Relaxed surfaces of LiH (F-43m)

Miller indices refer to the conventional cell with roughly a = 4.3 Å. A slab's termination, or an adsorbate's site, needn't be the most stable one. Unless it was free, the lattice is the bulk crystal's, which may come from another functional.

A (110) slab (10 H and 10 Li atoms), relaxed in r2SCAN+rVV10:
20
Lattice="3.0281 0 0 0 4.2824 0 0 0 27.6865" pbc="T T F"
H 1.514 1.035 7.045
Li 0 0.127 7.154
Li 1.514 2.147 8.512
H 0 3.196 8.535
H 1.514 1.062 10.045
Li 0 4.267 10.063
Li 1.514 2.126 11.566
H 0 3.197 11.573
H 1.514 1.056 13.083
Li 0 4.267 13.088
Li 1.514 2.126 14.599
H 0 3.198 14.603
H 1.514 1.056 16.113
Li 0 4.267 16.12
Li 1.514 2.126 17.623
H 0 3.203 17.642
Li 0 0.006 19.175
H 1.514 1.055 19.152
Li 1.514 2.269 20.533
H 0 3.177 20.642

A (331) slab (15 H and 15 Li atoms), relaxed in r2SCAN+rVV10 with the first 10 atoms held:
30
Lattice="3.0281 0 0 1.5141 6.5996 0 0 0 28.0599" pbc="T T F"
H 0 0 11.942
Li 3.028 5.558 12.188
H 1.514 2.431 12.925
Li 3.028 1.389 13.17
H 3.028 4.863 13.907
Li 1.514 3.821 14.153
H 3.028 0.695 14.89
Li 3.028 6.252 15.135
H 1.514 3.126 15.872
Li 3.028 2.084 16.118
H 1.514 0.802 7.181
Li 1.514 6.551 7.418
Li 1.514 2.426 8.071
H 3.028 3.439 8.103
H 1.514 5.796 9.117
Li 3.028 4.79 9.26
H 1.514 1.689 10.006
Li 3.028 0.687 10.158
Li 1.514 3.104 11.107
H 3.028 4.135 11.074
Li 1.514 4.538 16.996
H 3.028 5.583 16.956
H 3.028 1.427 17.942
Li 1.514 0.422 18.024
H 1.514 3.895 18.8
Li 3.028 2.908 19.016
Li 1.514 5.326 19.847
H 3.028 6.3 19.965
Li 1.514 1.353 20.802
H 3.028 2.244 20.755

A (211) slab (15 H and 15 Li atoms), relaxed in r2SCAN+rVV10 with the first 10 atoms held:
30
Lattice="3.0281 0 0 0 7.4173 0 0 0 26.298" pbc="T T F"
H 1.514 0.618 11.401
Li 1.514 2.472 11.401
Li 0 0 12.275
H 0 5.563 12.275
H 1.514 3.091 13.149
Li 1.514 4.945 13.149
H 0 0.618 14.023
Li 0 2.472 14.023
Li 1.514 0 14.897
H 1.514 5.563 14.897
Li 1.514 4.165 6.834
H 0 5.104 6.75
H 1.514 2.72 7.812
Li 0 6.192 8.104
Li 0 2.293 8.592
H 0 0.433 8.854
H 1.514 5.666 9.408
Li 1.514 0.118 9.735
Li 0 4.89 10.447
H 0 3.051 10.492
Li 0 4.956 15.788
H 0 3.13 15.908
H 1.514 0.522 16.535
Li 1.514 2.309 16.929
Li 0 0.194 17.387
H 0 5.751 17.691
H 0 1.772 18.252
Li 1.514 5.254 18.492
Li 0 3 19.471
H 1.514 3.92 19.634

A (210) slab (30 H and 30 Li atoms), relaxed in r2SCAN+rVV10 with the first 26 atoms held:
60
Lattice="5.2449 0 0 -1.7483 7.8186 0 0 0 28.4236" pbc="T T F"
Li 0.874 1.955 11.339
Li 2.622 5.864 11.339
H 0 3.518 11.818
H 1.748 7.428 11.818
Li 3.497 3.127 12.297
Li 0 7.037 12.297
H 0.874 0.782 12.775
H 2.622 4.691 12.775
Li 4.371 0.391 13.254
Li 0.874 4.3 13.254
H 3.497 1.955 13.733
H 0 5.864 13.733
Li 1.748 1.564 14.212
Li 3.497 5.473 14.212
H 0.874 3.127 14.691
H 2.622 7.037 14.691
Li 4.371 2.736 15.169
Li 0.874 6.646 15.169
H 1.748 0.391 15.648
H 3.497 4.3 15.648
Li 0 0 16.127
Li 1.748 3.909 16.127
H 4.371 1.564 16.606
H 0.874 5.473 16.606
Li 2.622 1.173 17.085
Li -0.874 5.082 17.085
H 4.412 2.454 6.949
Li 2.974 1.56 7.534
Li 3.745 4.183 7.472
H 3.514 6.103 7.815
H 2.006 3.069 8.041
Li 0.242 2.495 8.417
Li 1.832 6.2 8.46
H 2.688 0.017 8.685
H -0.836 3.805 9.161
Li -0.871 7.295 9.156
Li 2.658 3.579 9.646
H 0.049 1.11 9.743
H 1.715 5.132 9.957
Li 3.517 0.763 10.316
Li -0.004 4.724 10.422
H -0.882 6.291 10.817
H 2.617 2.295 10.907
H 3.492 6.632 17.543
H 1.741 2.756 17.553
Li 1.74 6.255 18.042
Li 0.032 2.351 18.067
H 4.289 3.884 18.507
H 2.688 0.038 18.567
Li -0.862 7.366 18.96
Li 2.51 3.545 19.072
H 0.225 1.16 19.568
H 1.507 5.099 19.555
Li -0.264 4.788 19.909
Li 3.731 1.012 19.971
H -1.22 6.235 20.383
H 2.707 2.445 20.463
Li 2.256 6.261 20.813
Li 1.595 1.059 20.943
H 1.367 7.762 21.294
